Relaxed structures: amorphous Zr39La22Si20Y19 oxide

A learned potential made each cell by melting and quenching, and DFT then relaxed it at 0 K.

A cell of the glass, with its volume free (La8O63Si7Y6Zr14), relaxed in r2SCAN+rVV10:
98
Lattice="11.1461 0 0 0 11.1461 0 0 0 11.1461" pbc="T T T"
Zr 2.057 5.952 0.043
O 4.01 6.174 0.106
O 2.009 7.991 0.055
Si 3.322 0.343 0.642
O 10.304 3.47 0.614
O 2.508 3.828 0.606
O 10.742 10.342 0.631
O 8.403 0.699 0.847
O 8.321 8.537 0.751
O 7.86 4.011 1.14
La 4.129 8.272 1.117
O 9.685 6.531 1.25
O 3.848 1.704 1.353
O 5.066 4.043 1.55
Si 3.645 3.305 1.649
O 0.626 1.472 1.702
La 0.352 8.458 1.665
O 1.202 6.099 1.785
O 6.526 6.757 1.781
O 6.295 9.477 1.823
O 2.732 10.484 1.784
Si 7.286 8.155 1.991
Zr 10.043 0.404 2.085
Zr 9.639 4.693 2.062
O 2.119 8.337 3.14
O 3.066 3.399 3.205
O 9.751 2.244 3.256
O 10.802 10.239 3.386
O 8.038 0.144 3.471
Y 0.927 2.557 3.539
O 0.063 4.579 3.522
La 6.204 4.881 3.503
O 4.049 6.311 3.458
O 7.831 8.358 3.51
O 8.592 5.034 3.748
Zr 2.817 10.19 3.825
Zr 6.339 10.328 3.767
Y 1.813 6.209 3.902
O 4.572 8.873 3.889
O 4.63 0.207 3.998
O 6.412 2.518 4.126
Zr 8.252 1.929 4.575
Si 4.444 7.39 4.601
O 2.197 1.046 4.676
Y 4.305 2.249 4.763
O 5.903 6.93 5.146
Zr 10.144 4.895 5.319
O 0.258 6.466 5.404
O 1.618 9.673 5.362
O 4.881 4.297 5.594
Zr 7.701 7.782 5.562
O 6.664 9.758 5.639
Y 10.618 10.27 5.552
O 0.409 2.848 5.72
O 3.291 7.423 5.746
O 8.791 3.361 5.892
O 8.844 0.569 6.07
O 8.744 6.22 6.146
O 9.204 8.983 6.406
Zr 1.686 1.507 6.675
O 3.596 2.29 6.912
Zr 2.303 8.797 7.053
O 0.066 0.428 7.296
Zr 4.335 4.38 7.436
Zr 7.681 10.392 7.393
O 2.596 10.868 7.435
O 10.755 4.777 7.531
O 2.398 4.965 7.533
O 6.876 1.349 7.639
O 7.277 8.086 7.59
La 9.735 2.301 7.668
O 0.555 8.593 7.891
La 9.834 7.094 8.026
Si 1.047 4.419 8.233
O 1.142 2.777 8.413
O 3.764 8.739 8.412
O 5.246 5.91 8.469
Zr 5.561 7.944 8.663
O 6.07 10.133 8.686
La 4.24 0.362 8.781
Si 6.666 2.326 8.912
O 5.275 3.164 8.876
O 8.723 10.316 9.097
O 7.935 3.322 9.231
La 11.041 10.336 9.55
O 0.931 4.979 9.76
O 10.169 1.616 9.946
O 8.241 6.426 10.065
O 6.659 1.424 10.267
O 10.33 7.988 10.283
O 2.331 0.705 10.523
O 5.911 8.119 10.556
Y 0.891 2.506 10.85
La 6.154 5.304 10.849
Y 6.995 10.379 10.809
Zr 8.596 2.459 11.072
Si 9.11 7.304 11.077
O 4.569 10.673 11.101

A cell of the glass, with its volume free (La7O63Si7Y7Zr14), relaxed in r2SCAN+rVV10:
98
Lattice="10.9352 0 0 0 10.9352 0 0 0 10.9352" pbc="T T T"
O 9.362 2.694 0.025
O 3.916 4.014 0.042
O 3.754 8.17 0.157
Si 4.488 9.629 0.417
O 3.217 10.688 0.535
O 6.737 6.685 0.589
O 0.094 7.069 0.862
O 5.281 1.39 0.975
Si 8.937 10.274 0.997
Y 3.527 5.916 1.148
La 1.417 8.959 1.1
Zr 3.608 2.31 1.181
Y 0.306 3.167 1.249
Y 8.039 4.861 1.212
O 8.258 8.833 1.337
O 10.485 10.535 1.469
O 8.022 0.588 1.605
O 1.646 4.773 1.644
O 5.314 9.529 1.841
O 7.194 3.078 2.154
O 9.982 4.64 2.363
Zr 6.721 7.589 2.408
O 1.624 1.85 2.473
Si 7.948 1.784 2.741
O 4.139 3.56 2.693
O 2.389 7.121 2.694
O 4.924 6.613 2.765
Zr 0.448 6.129 2.862
O 9.486 2.184 3.136
O 7.526 5.934 3.059
O 0.214 8.145 3.353
Y 0.021 0.683 3.477
Zr 5.529 10.608 3.651
O 7.098 1.082 3.934
O 6.892 9.07 3.886
O 3.793 0.66 3.961
Y 2.666 2.941 4.116
La 5.944 4.4 4.112
O 9.55 9.996 4.16
O 1.176 4.68 4.318
Zr 3.641 7.281 4.337
O 9.999 6.127 4.513
Zr 9.92 4.092 4.611
Si 10.805 9.042 4.618
O 4.081 9.193 4.599
O 1.205 10.063 4.66
O 8.057 3.627 5.131
O 0.391 2.196 5.215
O 5.209 6.455 5.299
O 5.366 2.528 5.539
O 3.411 4.417 5.518
Zr 7.988 9.508 5.605
Zr 2.945 10.619 5.608
O 2.359 7.079 5.892
O 6.123 10.533 5.873
O 2.817 1.742 6.043
O 7.742 7.483 6.018
O 10.326 8.644 6.119
Y 7.319 1.838 6.244
O 8.842 0.272 6.448
Zr 1.63 5.195 6.417
O 10.514 4.625 6.464
Si 1.233 1.904 6.59
Y 9.667 6.629 6.766
Zr 4.35 3.385 7.046
Zr 6.225 6.523 6.974
O 1.129 0.348 7.084
O 5.972 4.519 7.199
O 1.438 3.187 7.548
O 3.667 10.103 7.469
O 7.609 9.367 7.842
O 3.23 5.093 7.948
O 0.786 6.398 7.944
Zr 5.756 10.165 7.919
O 6.369 1.125 8.206
O 7.889 5.927 8.159
O 5.33 7.852 8.164
La 10.034 10.201 8.257
O 8.912 3.419 8.496
La 2.912 7.645 8.531
O 3.734 2.443 8.754
O 10.745 1.466 9.032
O 9.797 7.805 9.026
Si 8.079 4.685 9.183
La 2.326 0.514 9.285
Si 10.111 2.853 9.504
Zr 2.476 3.999 9.548
O 1.372 9.261 9.606
O 0.286 4.08 9.836
Zr 0.03 6.353 9.921
La 7.657 8.064 9.955
O 6.948 4.066 10.13
O 5.478 10 10.076
O 2.162 6.067 10.189
O 9.081 5.485 10.255
O 8.694 10.438 10.318
La 6.937 1.663 10.443
O 1.963 2.291 10.779

A cell of the glass, with its volume free (La9O66Si7Y7Zr14), relaxed in r2SCAN+rVV10:
103
Lattice="11.1031 0 0 0 11.1031 0 0 0 11.1031" pbc="T T T"
O 6.357 2.577 0.025
La 4.587 8.968 0.016
La 4.699 4.91 0.135
Zr 0.781 6.137 0.097
O 10.77 7.81 0.269
O 0.672 3.828 0.359
La 8.544 7.379 0.684
O 9.753 1.874 0.945
Zr 1.124 9.2 0.992
O 9.197 9.925 1.136
O 0.852 0.333 1.223
Zr 2.845 0.774 1.235
La 7.206 0.279 1.403
O 4.906 0.902 1.44
O 2.499 5.443 1.412
O 10.284 5.635 1.535
O 6.386 9.029 1.591
O 2.99 9.866 1.571
O 6.983 5.48 1.653
Y 8.675 3.785 2.003
O 4.355 7.367 2.095
Si 2.933 6.698 2.41
O 1.601 7.624 2.35
O 7.381 2.202 2.7
Si 9.461 9.505 2.727
Y 0.707 4.864 2.896
O 11.061 9.519 2.855
O 8.711 8.118 3.021
O 2.863 1.816 3.119
O 10.462 3.258 3.156
Si 6.546 5.381 3.227
La 10.812 1.098 3.415
Y 5.36 1.994 3.429
O 5.313 4.321 3.425
Zr 5.674 8.738 3.5
O 6.08 10.832 3.645
O 8.838 10.785 3.577
O 2.752 6.046 3.882
O 7.94 4.871 3.974
O 6.2 6.737 4.059
O 1.933 10.672 4.164
O 11.071 6.42 4.439
Si 2.657 0.927 4.492
La 1.37 8.505 4.759
O 4.169 8.674 4.955
O 1.101 4.183 5.11
Zr 7.465 11.075 5.243
O 4.051 1.034 5.27
La 8.703 7.209 5.274
O 6.902 8.999 5.265
O 1.449 1.661 5.352
O 6.623 1.81 5.395
La 4.248 5.427 5.517
O 10.228 9.089 5.486
O 9.434 1.975 5.704
Si 0.42 5.562 5.742
Y 7.937 3.705 5.882
Si 1.639 3.056 6.163
O 3.188 3.39 6.442
O 10.127 5.099 6.383
O 5.731 3.859 6.469
O 1.639 6.256 6.532
Zr 5.15 8.987 6.765
Zr 4.974 2.064 6.87
O 5.977 10.899 6.919
O 7.662 5.833 7.015
O 8.701 10.884 6.951
O 4.789 6.91 7.235
O 1.271 9.029 7.284
O 0.729 2.974 7.476
O 9.828 7.454 7.545
Zr 10.361 9.398 7.456
Zr 9.95 1.734 7.611
O 0.068 0.203 8.002
O 8.834 3.553 7.988
O 6.685 8.616 8.176
O 3.82 9.282 8.248
Zr 9.549 5.669 8.349
O 3.526 1.63 8.432
O 6.174 1.835 8.543
La 2.566 7.164 8.522
Zr 6.427 6.519 8.56
Zr 7.398 10.574 8.602
Y 2.187 10.728 8.573
O 8.604 1.202 9.271
O 6.16 4.592 9.321
O 0.25 5.668 9.322
O 9.077 9.663 9.265
Y 1.974 3.264 9.445
Zr 7.492 3.109 9.572
O 2.968 5.099 9.651
O 8.209 6.443 9.651
O 11.054 2.115 9.764
Zr 4.87 1.374 10.167
O 5.198 6.939 10.172
O 0.916 9.946 10.158
O 6.189 10.805 10.279
Y 10.259 0.035 10.493
O 3.411 11.067 10.453
O 9.144 3.891 10.694
O 2.227 7.667 10.847
Si 10.466 2.956 11.023
O 3.37 2.561 11.061

A cell of the glass, with its volume free (La7O63Si7Y7Zr14), relaxed in r2SCAN+rVV10:
98
Lattice="10.9594 0 0 0 10.9594 0 0 0 10.9594" pbc="T T T"
O 8.14 7.51 0.038
Si 0.433 5.518 0.136
Zr 5.571 2.973 0.168
Zr 10.18 0.537 0.373
O 2.624 7.992 0.598
O 7.171 4.519 0.672
O 1.937 5.187 0.689
Zr 3.654 6.39 0.883
O 0.341 9.768 0.893
O 8.639 10.293 0.925
O 3.092 10.473 0.938
O 5.746 9.665 1.018
Si 4.644 10.853 1.047
O 7.186 2.082 1.139
Zr 8.863 3.496 1.234
O 10.448 4.805 1.277
Y 9.756 8.283 1.396
O 5.634 6.604 1.575
O 4.514 3.483 1.796
O 9.934 1.752 2.111
O 4.974 0.646 2.465
O 1.753 2.503 2.541
Zr 1.943 9.062 2.458
O 0.416 7.743 2.766
Y 6.046 8.396 2.76
O 3.217 6.143 2.856
Y 1.561 4.661 2.996
La 7.619 1.023 3.113
O 8.247 8.147 3.085
Zr 3.673 2.065 3.178
La 5.923 4.77 3.248
O 3.917 8.749 3.157
O 1.511 10.832 3.21
O 8.316 3.833 3.252
Zr 0.393 1.344 3.691
O 9.528 10.416 3.703
O 10.683 5.38 3.988
O 5.714 2.356 4.281
O 3.46 3.835 4.274
Si 8.629 9.214 4.282
O 5.655 6.869 4.439
O 7.124 9.917 4.611
Zr 3.618 7.388 4.675
O 1.848 8.563 4.704
O 2.838 1.379 4.876
O 9.342 1.897 4.872
Zr 9.551 4.097 4.944
O 0.695 3.236 4.955
Y 0.067 7.265 4.982
O 9.153 8.321 5.516
O 6.691 4.355 5.582
O 0.366 0.59 5.69
O 2.412 6.016 5.667
Si 6.056 2.873 5.803
Zr 2.535 3.072 5.94
Si 9.96 1.229 6.241
O 9.129 5.442 6.283
O 3.983 8.504 6.267
La 2.402 10.387 6.266
La 7.08 6.612 6.446
O 4.802 0.181 6.513
O 7.118 1.843 6.478
Zr 6.6 10.577 6.627
O 4.704 3.05 6.771
O 9.109 10.906 6.899
O 0.476 6.525 7.127
Si 2.015 6.08 7.274
O 10.015 2.375 7.391
O 2.407 1.678 7.482
O 6.358 8.772 7.513
O 5.008 6.113 7.551
O 2.45 4.515 7.687
O 0.493 9.854 8.118
Zr 4.444 8.107 8.216
Si 9.859 10.061 8.192
O 2.661 7.06 8.402
Zr 4.576 4.384 8.489
O 9.021 8.723 8.461
O 6.674 0.357 8.565
Y 4.442 1.098 8.555
Y 8.15 2.034 8.662
La 9.749 6.514 8.71
O 3.544 9.941 8.74
O 7.534 5.8 8.781
O 6.203 3.127 9.119
La 1.212 2.724 9.245
O 9.355 0.117 9.395
O 3.637 2.916 9.651
O 0.183 4.799 9.66
O 5.438 7.772 9.971
La 7.217 9.59 10.094
Y 1.822 9.667 10.158
O 0.979 0.79 10.316
O 4.786 5.133 10.411
O 9.469 2.488 10.502
Zr 6.693 6.246 10.551
O 5.037 0.936 10.789
O 10.938 7.046 10.82

A cell of the glass, with its volume free (La8O63Si8Y6Zr13), relaxed in r2SCAN+rVV10:
98
Lattice="11.0275 0 0 0 11.0275 0 0 0 11.0275" pbc="T T T"
Y 4.093 7.022 0.148
La 2.136 10.406 0.073
O 6.765 3.101 0.151
O 6.278 7.802 0.302
Zr 0.576 6.954 0.549
O 0.127 4.94 0.572
O 10.961 9.248 0.607
Zr 4.968 3.627 0.793
O 2.324 5.941 0.957
O 8.327 9.687 0.992
Zr 6.291 9.773 1.134
O 2.784 3.361 1.264
O 4.063 9.489 1.294
O 5.038 5.648 1.606
O 7.885 4.995 1.745
O 2 0.662 1.895
O 9.547 2.991 1.902
O 5.956 0.417 2.183
Y 0.739 2.444 2.284
Zr 6.693 6.639 2.275
Zr 9.631 8.935 2.321
O 0.145 7.526 2.465
Si 8.516 3.862 2.754
O 4.895 3.385 2.86
O 5.689 8.464 2.864
Si 4.109 8.967 2.897
Y 3.862 1.224 2.99
O 3.096 7.731 3.007
La 3.062 5.122 3.055
O 8.32 7.614 3.129
O 7.488 2.899 3.526
O 9.345 10.492 3.534
O 0.757 4.463 3.629
Y 7.253 0.683 3.926
O 9.156 4.784 3.939
O 2.515 2.632 3.993
O 6.341 5.715 4.035
O 3.791 10.157 3.959
O 0.027 1.629 4.257
Si 10.628 4.979 4.583
Zr 5.929 3.686 4.698
O 5.433 1.667 4.87
La 1.506 8.063 4.863
O 2.918 6.184 5.129
O 10.577 6.47 5.179
O 6.511 10.099 5.249
Zr 10.077 0.128 5.361
La 8.077 6.605 5.475
Zr 1.331 2.506 5.584
O 8.41 1.249 5.775
O 0.621 9.966 5.797
O 10.589 4.028 5.959
O 4.49 4.29 6.043
O 7.293 4.325 6.163
O 8.919 9.516 6.255
La 4.616 0.032 6.447
O 2.572 1.139 6.377
Si 3.244 5.284 6.413
Si 7.337 9.553 6.531
O 1.947 4.304 6.691
O 10.988 1.283 6.864
O 6.768 8.038 6.943
Y 8.897 2.931 7.006
O 1.206 7.054 7.033
O 2.926 9.305 7.039
Zr 1.428 10.823 7.539
Zr 0.348 5.398 7.617
O 3.69 6.116 7.71
O 6.734 10.374 7.837
O 9.399 6.043 7.867
O 5.006 2.044 8.281
La 5.702 4.585 8.268
Zr 2.446 7.862 8.434
O 7.578 3.223 8.67
O 10.583 3.366 8.713
O 0.848 9.244 8.739
O 3.167 0.251 8.953
O 8.485 8.415 8.951
Si 8.712 6.82 9.139
Zr 6.349 8.556 9.118
O 2.539 2.852 9.244
O 7.165 6.288 9.231
O 4.457 8.074 9.203
O 0.53 0.621 9.313
Si 3.719 1.762 9.287
O 1.303 5.795 9.322
Si 10.767 1.995 9.629
Y 6.723 1.478 9.716
O 9.216 1.428 9.897
La 9.767 10.022 9.902
O 4.236 4.8 10.291
O 6.28 10.317 10.255
O 9.622 6.655 10.471
O 2.173 8.022 10.57
Zr 1.883 4.217 10.68
O 4.491 1.75 10.756
La 9.027 4.104 10.803
O 0.406 2.53 11.006

A cell of the glass, with its volume free (La8O66Si7Y8Zr14), relaxed in r2SCAN+rVV10:
103
Lattice="11.1648 0 0 0 11.1648 0 0 0 11.1648" pbc="T T T"
O 8.957 4.975 0.223
Si 1.109 5.935 0.214
O 3.746 9.042 0.542
O 2.872 0.511 0.648
O 6.348 4.706 0.656
O 2.71 5.985 0.727
O 8.22 2.512 0.761
O 4.076 3.5 0.78
O 0.477 7.262 0.867
O 8.354 7.684 1.036
O 5.676 1.403 1.057
O 0.648 4.633 1.145
Si 5.235 8.547 1.081
O 0.174 1.852 1.188
Zr 9.944 3.5 1.181
O 6.188 9.799 1.387
O 0.984 9.743 1.463
Y 10.122 8.363 2.039
O 9.256 10.488 1.987
Zr 5.798 3.214 2.072
Zr 2.628 4.229 2.145
Y 7.448 6.078 2.086
O 5.003 7.402 2.235
La 2.442 8.039 2.341
La 1.423 0.464 2.82
O 9.5 6.216 3.008
Y 5.555 11.079 3.034
O 4.487 4.506 3.059
O 7.202 4.056 3.215
O 2.315 2.658 3.349
O 9.872 3.532 3.28
O 2.38 5.811 3.435
O 3.418 10.493 3.516
Si 9.074 10.874 3.555
O 7.725 0.615 3.718
O 5.215 1.977 3.822
O 0.565 8.208 3.931
Si 9.82 5.005 3.989
O 10.487 0.339 4.177
O 6.894 6.839 4.174
Y 4.658 6.252 4.296
O 8.981 9.482 4.456
O 0.079 5.057 4.736
O 3.259 7.882 4.673
O 5.672 9.756 4.76
La 7.315 2.49 5.128
Zr 1.398 6.586 5.094
Zr 3.542 2.1 5.172
O 1.832 0.891 5.272
O 8.718 5.039 5.288
La 0.225 2.602 5.355
Si 7.443 6.113 5.491
Zr 3.773 9.707 5.468
Y 10.938 9.462 5.619
O 2.478 3.386 6.126
O 6.085 5.397 6.057
O 9.25 2.317 6.317
O 4.023 0.5 6.483
O 11.118 7.261 6.504
La 7.259 9.482 6.462
O 1.842 9.554 6.526
O 5.306 2.88 6.598
O 2.557 6.124 6.592
O 8.104 7.035 6.639
O 6.895 0.574 6.817
O 4.767 9.071 7.196
O 10.936 4.372 7.365
Zr 9.797 5.997 7.432
O 9.893 9.743 7.553
Y 2.012 0.326 7.737
O 0.446 1.857 7.678
Zr 5.532 4.518 7.925
Zr 5.436 1.232 7.952
Zr 9.743 2.635 8.217
La 2.051 7.696 8.236
La 1.859 3.888 8.398
O 8.646 4.428 8.506
O 3.465 1.711 8.778
O 6.918 8.886 8.769
O 3.911 4.8 8.879
O 9.785 7.422 8.901
Si 10.127 9.089 9.029
O 2.997 9.975 9.144
Zr 4.971 9.11 9.216
O 5.876 2.939 9.268
O 6.539 5.571 9.345
O 8.288 1.881 9.395
O 3.946 7.394 9.356
O 0.519 9.129 9.509
O 5.473 0.1 9.714
O 1.099 5.832 9.77
O 0.826 0.544 10.052
Y 7.896 7.452 10.124
O 10.704 2.96 10.19
O 9.135 9.59 10.199
Zr 7.623 3.796 10.265
O 2.089 2.804 10.659
Y 4.615 5.779 10.733
Zr 4.033 1.749 10.797
Si 0.708 1.983 10.806
Zr 1.881 10.14 10.849
O 5.848 7.735 10.98
La 7.757 0.194 11.152
